Relaxed surfaces of PbWO4 (I41/a)

Miller indices refer to the conventional cell with roughly a = 5.5 Å, c = 12.1 Å. A slab's termination, or an adsorbate's site, needn't be the most stable one. Unless it was free, the lattice is the bulk crystal's, which may come from another functional.

A (001) slab (32 O, 8 Pb and 8 W atoms), relaxed in r2SCAN:
48
Lattice="5.4812 5.4812 0 -5.4812 5.4812 0 0 0 25.7426" pbc="T T F"
O -1.168 4.943 6.246
O 4.305 4.964 6.245
O 1.082 3.246 6.259
O 1.073 8.748 6.259
Pb -2.788 6.868 7.201
Pb 2.702 6.873 7.203
W -0.039 4.114 7.284
W -0.048 9.611 7.284
O -0.977 2.853 8.234
O -4.587 5.417 8.196
O 0.899 5.401 8.196
O -0.982 8.349 8.234
O 1.866 2.785 9.059
O -1.934 5.448 9.064
O 3.547 5.456 9.061
O 1.864 8.275 9.061
W -2.762 4.114 9.975
W 2.719 4.114 9.966
Pb -0.029 1.381 10.11
Pb -0.032 6.862 10.103
O -1.536 3.392 11.026
O -3.991 4.845 11.014
O 1.49 4.842 11.005
O -1.538 8.878 11.022
O 1.482 2.109 12.203
O -1.546 6.143 12.235
O 3.932 6.141 12.24
O 1.481 7.588 12.198
Pb -0.011 4.102 13.127
Pb -0.015 9.585 13.124
W -2.779 6.873 13.267
W 2.699 6.875 13.268
O -1.887 2.698 14.169
O -3.566 5.512 14.177
O 1.912 5.513 14.179
O -1.886 8.177 14.171
O 0.98 2.587 14.948
O 0.983 8.065 14.937
O -0.894 5.52 15.099
O 4.588 5.523 15.094
W 0.065 6.835 15.947
W 0.058 1.357 15.952
Pb -2.698 4.091 16.032
Pb 2.788 4.096 16.033
O -1.042 2.262 16.965
O -4.273 6.047 16.998
O 1.219 6.046 16.993
O -1.028 7.745 16.962

A (001) slab with H2O added as an adsorbate (2 H, 33 O, 8 Pb and 8 W atoms), relaxed in r2SCAN with the first 16 atoms held:
51
Lattice="5.4812 5.4812 0 -5.4812 5.4812 0 0 0 25.7426" pbc="T T F"
O -1.168 4.943 6.246
O 4.305 4.964 6.245
O 1.082 3.246 6.259
O 1.073 8.748 6.259
Pb -2.788 6.868 7.201
Pb 2.702 6.873 7.203
W -0.039 4.114 7.284
W -0.048 9.611 7.284
O -0.977 2.853 8.234
O -4.587 5.417 8.196
O 0.899 5.401 8.196
O -0.982 8.349 8.234
O 1.866 2.785 9.059
O -1.934 5.448 9.064
O 3.547 5.456 9.061
O 1.864 8.275 9.061
W -2.76 4.113 9.973
W 2.723 4.113 9.967
Pb -0.025 1.376 10.105
Pb -0.025 6.863 10.103
O -1.528 3.397 11.024
O -3.986 4.847 11.015
O 1.497 4.849 11.008
O -1.527 8.884 11.02
O 1.481 2.142 12.159
O 3.955 6.135 12.242
O -1.552 6.159 12.242
O 1.497 7.598 12.173
Pb -0.023 4.089 13.094
Pb 0.038 9.564 13.115
W -2.798 6.9 13.25
W 2.706 6.864 13.254
O -1.864 2.643 14.177
O -3.567 5.537 14.157
O 1.963 5.474 14.166
O -1.875 8.171 14.18
O 0.999 2.568 14.856
O 0.965 7.964 14.866
O -0.879 5.471 15.152
O 4.673 5.478 15.214
W 0.151 1.373 15.951
Pb 2.841 4.105 15.993
W 0.075 6.817 15.95
Pb -2.594 4.127 16.159
O -0.905 2.331 16.97
O 1.235 6.056 17.02
O -4.1 6.166 16.991
O -0.998 7.769 16.971
H -1.676 6.167 18.239
O -1.512 5.211 18.268
H -0.558 5.126 18.397

A (001) slab with H2O added as an adsorbate (2 H, 33 O, 8 Pb and 8 W atoms), relaxed in r2SCAN with the first 16 atoms held:
51
Lattice="5.4812 5.4812 0 -5.4812 5.4812 0 0 0 25.7426" pbc="T T F"
O -1.168 4.943 6.246
O 4.305 4.964 6.245
O 1.082 3.246 6.259
O 1.073 8.748 6.259
Pb -2.788 6.868 7.201
Pb 2.702 6.873 7.203
W -0.039 4.114 7.284
W -0.048 9.611 7.284
O -0.977 2.853 8.234
O -4.587 5.417 8.196
O 0.899 5.401 8.196
O -0.982 8.349 8.234
O 1.866 2.785 9.059
O -1.934 5.448 9.064
O 3.547 5.456 9.061
O 1.864 8.275 9.061
W -2.772 4.116 9.976
W 2.722 4.113 9.965
Pb -0.028 1.376 10.104
Pb -0.033 6.863 10.102
O -1.562 3.368 11.03
O -4.007 4.835 11.021
O 1.498 4.847 11.009
O -1.537 8.881 11.03
O -1.489 6.093 12.126
O 1.492 2.09 12.17
O 3.942 6.143 12.22
O 1.388 7.599 12.2
Pb 0 4.091 13.093
W -2.735 6.813 13.168
W 2.674 6.896 13.205
Pb -0.069 9.634 13.173
O -2.002 2.757 14.11
O -3.542 5.488 14.085
O 1.935 5.596 14.194
O -1.946 8.1 14.151
O -0.89 5.5 14.957
O 0.846 2.658 15.074
O 0.831 8.118 15.124
O 4.833 5.727 15.261
Pb -2.823 4.059 15.944
W -0.055 6.756 15.972
Pb 2.634 3.96 16.239
W 0.014 1.559 16.255
O -1.4 2.289 16.981
O 1.039 5.886 17.034
O -1.298 7.47 16.985
O -4.478 5.741 17.305
O 1.194 2.711 17.677
H -4.007 6.241 17.989
H 0.643 3.327 18.17

A (001) slab with H2O added as an adsorbate (2 H, 33 O, 8 Pb and 8 W atoms), relaxed in r2SCAN with the first 16 atoms held:
51
Lattice="5.4812 5.4812 0 -5.4812 5.4812 0 0 0 25.7426" pbc="T T F"
O -1.168 4.943 6.246
O 4.305 4.964 6.245
O 1.082 3.246 6.259
O 1.073 8.748 6.259
Pb -2.788 6.868 7.201
Pb 2.702 6.873 7.203
W -0.039 4.114 7.284
W -0.048 9.611 7.284
O -0.977 2.853 8.234
O -4.587 5.417 8.196
O 0.899 5.401 8.196
O -0.982 8.349 8.234
O 1.866 2.785 9.059
O -1.934 5.448 9.064
O 3.547 5.456 9.061
O 1.864 8.275 9.061
W -2.767 4.114 9.976
W 2.717 4.113 9.964
Pb -0.033 1.379 10.111
Pb -0.033 6.863 10.103
O -1.546 3.375 11.023
O -4.004 4.831 11.016
O 1.482 4.829 11.007
O -1.543 8.868 11.018
O 1.502 2.074 12.237
O -1.533 6.089 12.157
O 3.932 6.112 12.18
O 1.473 7.574 12.232
Pb -0.023 4.145 13.098
Pb -0.093 9.636 13.121
W -2.732 6.817 13.247
W 2.723 6.855 13.252
O -1.962 8.182 14.149
O -2.013 2.768 14.157
O -3.656 5.555 14.185
O 1.817 5.598 14.181
O -1.043 5.669 14.852
O 4.475 5.752 14.874
O 0.831 2.769 15.152
O 0.765 8.234 15.212
W -0.115 1.419 15.953
Pb -2.883 4.129 15.992
W -0.192 6.857 15.951
Pb 2.546 4.115 16.167
O -1.278 2.18 17.019
O 0.864 5.892 16.966
O -4.52 5.955 16.978
O -1.42 7.543 16.991
H 1.619 2.065 18.219
O 1.47 3.023 18.267
H 0.519 3.122 18.4

A (001) slab (32 O, 8 Pb and 8 W atoms), relaxed in r2SCAN with the first 16 atoms held:
48
Lattice="5.4812 5.4812 0 -5.4812 5.4812 0 0 0 25.7426" pbc="T T F"
O -1.168 4.943 6.246
O 4.305 4.964 6.245
O 1.082 3.246 6.259
O 1.073 8.748 6.259
Pb -2.788 6.868 7.201
Pb 2.702 6.873 7.203
W -0.039 4.114 7.284
W -0.048 9.611 7.284
O -0.977 2.853 8.234
O -4.587 5.417 8.196
O 0.899 5.401 8.196
O -0.982 8.349 8.234
O 1.866 2.785 9.059
O -1.934 5.448 9.064
O 3.547 5.456 9.061
O 1.864 8.275 9.061
W -2.767 4.114 9.975
W 2.715 4.114 9.966
Pb -0.033 1.379 10.11
Pb -0.035 6.861 10.105
O -1.547 3.38 11.024
O -4.006 4.828 11.015
O 1.477 4.824 11.008
O -1.546 8.865 11.018
O -1.546 6.115 12.167
O 3.935 6.112 12.17
O 1.487 2.074 12.26
O 1.486 7.551 12.257
Pb -0.062 4.145 13.112
Pb -0.064 9.627 13.115
W -2.742 6.829 13.269
W 2.738 6.828 13.269
O -1.998 2.745 14.163
O -3.67 5.552 14.181
O 1.812 5.551 14.18
O -1.997 8.227 14.163
O -1.074 5.713 14.843
O 4.407 5.712 14.845
O 0.783 2.766 15.187
O 0.786 8.244 15.186
W -0.186 1.403 15.945
W -0.185 6.882 15.944
Pb -2.909 4.155 16.034
Pb 2.57 4.156 16.036
O -4.607 5.914 16.942
O 0.873 5.909 16.94
O -1.381 2.12 16.993
O -1.378 7.6 16.992
